Relaxed surfaces of CsVF3 (P63/mmc)

Miller indices refer to the conventional cell with roughly a = 6.3 Å, c = 5.4 Å. A slab's termination, or an adsorbate's site, needn't be the most stable one. Unless it was free, the lattice is the bulk crystal's, which may come from another functional.

A (10-10) slab (4 Cs, 12 F and 4 V atoms), relaxed in r2SCAN+U with the first 8 atoms held:
20
Lattice="5.3715 0 0 0 6.2845 0 0 0 25.4509" pbc="T T F"
F 1.343 1.766 10.799
F 1.343 4.518 10.799
F 4.029 3.142 11.593
Cs 4.029 0 11.818
Cs 1.343 3.142 13.633
F 1.343 0 13.858
F 4.029 1.376 14.652
F 4.029 4.908 14.652
Cs 1.343 0 8.392
F 1.343 3.142 8.428
F 4.029 1.726 9.246
F 4.029 4.559 9.246
V 2.696 3.142 9.992
V 5.361 3.142 9.992
V 0.011 0 15.459
V 2.675 0 15.459
F 1.343 1.417 16.205
F 1.343 4.868 16.205
F 4.029 0 17.023
Cs 4.029 3.142 17.059

A (10-11) slab (6 Cs, 18 F and 6 V atoms), relaxed in r2SCAN+U with the first 12 atoms held:
30
Lattice="6.2845 0 0 3.1422 7.6469 0 0 0 27.8493" pbc="T T F"
F 4.908 4.151 12.013
F 7.661 4.151 12.013
V 6.284 5.66 12.411
F 4.908 7.169 12.808
F 7.661 7.169 12.808
Cs 6.284 2.134 14.004
F 3.142 1.974 14.162
V 6.284 7.546 14.322
F 6.284 5.472 14.483
Cs 3.142 5.312 14.641
F 1.766 0.277 15.836
F 4.518 0.277 15.836
F 6.287 0.14 7.767
V 6.281 1.878 8.479
F 4.95 3.354 8.974
F 7.615 3.351 8.97
Cs 3.142 5.783 9.839
F 6.286 5.854 10.362
F 6.281 1.67 10.504
V 6.283 3.781 10.475
Cs 3.14 1.674 11.007
V 3.157 1.793 16.253
F 4.595 3.244 16.506
F 1.889 3.346 16.811
Cs 6.42 5.714 17.671
F 3.279 5.686 18.061
V 3.516 3.705 18.195
Cs 6.353 1.156 18.306
F 3.312 1.584 18.295
F 5.126 3.729 19.326

A (20-21) slab (10 Cs, 30 F and 10 V atoms), relaxed in r2SCAN+U with the first 19 atoms held:
50
Lattice="6.2845 0 0 3.1422 12.0431 0 0 0 28.7214" pbc="T T F"
F 3.142 5.208 12.744
Cs 6.284 5.106 12.945
F 4.518 11.077 13.045
F 8.051 11.077 13.045
V 3.142 9.52 13.147
F 4.518 7.963 13.249
F 8.051 7.963 13.249
Cs 3.142 1.89 13.349
F 6.284 1.789 13.55
V 3.142 11.916 14.361
F 3.142 10 15.171
Cs 6.284 9.898 15.372
F 1.376 3.825 15.473
F 4.908 3.825 15.473
V 6.284 2.268 15.574
F 1.376 0.711 15.676
F 4.908 0.711 15.676
Cs 3.142 6.682 15.777
F 6.284 6.58 15.978
F 5.089 1.751 8.437
F 3.308 4.105 8.73
Cs 6.334 4.443 8.689
V 3.489 2.166 9.52
F 3.233 0.321 10.256
Cs 0.122 0.465 10.634
F 1.758 6.21 10.627
F 1.895 2.995 10.71
V 3.166 4.672 10.71
F 4.541 6.235 10.651
F 4.592 3.181 10.932
Cs 6.304 9.375 11.044
F 3.148 9.073 11.133
V 3.141 7.114 11.9
V 6.285 4.668 16.81
F 6.284 2.726 17.584
Cs 3.142 2.82 17.853
F 4.909 8.674 17.919
F 7.661 8.674 17.919
V 6.285 7.09 18.003
F 4.88 5.562 18.07
F 7.69 5.562 18.069
Cs 3.143 11.324 18.096
F 6.286 11.526 18.528
V 6.285 9.533 19.247
F 6.286 7.616 19.998
Cs 3.143 7.426 20.106
F 4.952 10.429 20.527
F 7.616 10.428 20.529
V 6.285 11.983 20.508
F 3.137 1.818 20.624

A (30-32) slab (14 Cs, 42 F and 14 V atoms), relaxed in r2SCAN+U with the first 30 atoms held:
70
Lattice="6.2845 0 0 0 19.4465 0 0 0 28.4068" pbc="T T F"
Cs 3.142 11.031 12.042
Cs 0 14.272 12.042
F 0 10.905 12.228
F 1.766 17.068 12.7
F 4.518 17.068 12.7
V 0 8.902 12.793
V 3.142 18.626 12.793
F 1.766 0.737 12.887
F 4.518 0.737 12.887
F 0 6.9 13.358
Cs 0 3.533 13.545
Cs 3.142 6.774 13.545
F 3.142 3.407 13.732
F 1.376 9.571 14.203
F 4.908 9.571 14.203
V 3.142 1.405 14.297
V 0 11.128 14.297
F 1.376 12.686 14.39
F 4.908 12.686 14.39
F 3.142 18.849 14.862
Cs 3.142 15.482 15.048
Cs 0 18.723 15.048
F 0 15.356 15.235
F 1.766 2.073 15.707
F 4.518 2.073 15.707
V 3.142 3.63 15.8
V 0 13.354 15.8
F 1.766 5.188 15.893
F 4.518 5.188 15.893
F 0 11.351 16.365
F 6.28 0.31 7.82
V 0.012 2.156 8.168
F 1.342 3.704 8.358
F 4.959 3.692 8.351
Cs 3.141 6.583 9.137
F 6.281 6.406 9.24
F 3.145 12.278 9.375
V 0.003 4.409 9.741
V 3.142 14.134 9.676
F 1.81 15.671 9.878
F 4.474 15.67 9.877
F 0.012 2.341 10.192
Cs 0 18.293 10.331
Cs 3.149 2.477 10.665
F 3.142 18.398 10.746
F 1.377 5.088 11.173
F 4.907 5.083 11.17
V 6.282 6.668 11.284
V 3.142 16.391 11.274
F 1.405 8.186 11.432
F 4.876 8.186 11.434
F 3.142 14.308 11.702
Cs 0.013 7.733 16.408
Cs 3.148 10.969 16.396
F 3.233 7.831 16.788
F 1.388 14.09 17.182
F 4.88 14.066 17.153
V 2.984 5.926 17.339
V 6.258 15.616 17.316
F 4.829 17.122 17.277
F 1.251 17.277 17.53
F 3.112 3.858 17.847
Cs 3.025 0.347 17.924
Cs 0.02 3.47 17.943
F 6.198 0.421 18.309
F 1.434 6.239 18.496
V 5.933 17.947 18.807
Cs 3.09 15.591 19.35
F 6.112 15.926 19.351
F 4.328 18.225 19.926

A (30-32) slab (14 Cs, 42 F and 14 V atoms), relaxed in r2SCAN+U with the first 26 atoms held:
70
Lattice="6.2845 0 0 0 19.4465 0 0 0 26.9034" pbc="T T F"
V 3.142 1.405 11.948
F 1.376 9.571 11.855
F 4.908 9.571 11.855
V 0 11.128 11.948
F 1.376 12.686 12.042
F 4.908 12.686 12.042
F 3.142 18.849 12.513
Cs 3.142 15.482 12.7
Cs 0 18.723 12.7
F 0 15.356 12.887
F 1.766 2.073 13.358
F 4.518 2.073 13.358
V 3.142 3.63 13.452
F 1.766 5.188 13.545
F 4.518 5.188 13.545
V 0 13.354 13.452
F 0 11.351 14.017
Cs 0 7.984 14.203
Cs 3.142 11.225 14.203
F 3.142 7.858 14.39
F 1.376 14.022 14.862
F 4.908 14.022 14.862
V 3.142 5.856 14.955
V 0 15.579 14.955
F 1.376 17.137 15.048
F 4.908 17.137 15.048
F 3.142 18.266 8.376
Cs 3.142 2.859 8.506
F 3.142 14.383 8.781
V 3.142 16.312 8.891
F 1.393 5.026 9.027
F 4.891 5.026 9.027
V 0 6.453 9.057
F 1.355 8.096 9.098
F 4.93 8.096 9.098
Cs 3.142 10.502 9.53
F 0 10.912 9.893
Cs 0 14.357 9.915
F 1.816 16.92 10.271
F 4.468 16.92 10.271
V 0 8.853 10.438
V 3.142 18.6 10.403
F 1.805 0.738 10.53
F 4.48 0.738 10.53
Cs 3.142 6.59 11.043
F 0 6.883 11.075
Cs 0 3.642 11.323
F 3.142 3.415 11.391
F 3.142 3.846 15.512
Cs 0 3.619 15.58
F 0 0.378 15.828
Cs 3.142 0.671 15.86
F 1.805 6.523 16.374
F 4.48 6.523 16.374
V 3.142 8.107 16.5
V 0 17.854 16.466
F 1.816 9.788 16.633
F 4.468 9.788 16.633
Cs 0 12.351 16.988
F 0 15.795 17.01
Cs 3.142 16.205 17.373
V 0 0.808 17.846
F 1.355 18.611 17.805
F 4.93 18.611 17.805
F 1.393 2.235 17.876
F 4.891 2.235 17.876
V 3.142 10.395 18.012
F 3.142 12.325 18.123
Cs 3.142 4.402 18.397
F 3.142 8.442 18.527

A (11-21) slab (8 Cs, 24 F and 8 V atoms), relaxed in r2SCAN+U with the first 15 atoms held:
40
Lattice="8.2673 0 0 1.1015 8.1936 0 0 0 27.0607" pbc="T T F"
V 6.98 6.105 11.58
F 6.108 4.286 12.09
Cs 4.363 1.405 12.258
F 8.899 5.672 12.258
F 1.275 0.06 12.427
V 8.725 7.631 12.936
F 6.807 7.008 13.446
F 7.45 1.396 13.615
Cs 3.719 5.663 13.615
F 1.974 2.782 13.783
V 1.101 0.963 14.293
F 1.33 7.338 14.802
F 3.02 0.53 14.971
Cs 7.853 4.458 14.971
F 4.765 3.112 15.139
F 1.525 3.841 8.436
F 4.243 4.942 8.452
Cs 6.016 7.854 8.494
V 3.271 3.112 8.907
F 2.609 1.229 9.211
F 5.257 2.559 9.492
Cs 2.05 6.54 9.645
F 7.13 5.282 9.707
V 5.239 4.531 10.196
Cs 8.536 2.683 10.822
F 3.353 3.918 10.801
F 5.049 6.509 10.915
F 7.858 7.927 11.047
V 2.837 2.504 15.674
F 0.91 1.826 16.146
Cs 6.056 0.631 16.248
F 2.73 4.5 16.292
F 5.595 5.906 16.547
V 4.629 4.053 17.036
F 3.789 2.213 17.466
Cs 2.775 7.286 17.573
F 6.561 3.658 17.665
F 8.126 6.715 18.199
V 6.581 5.572 18.283
F 4.669 5.107 18.822
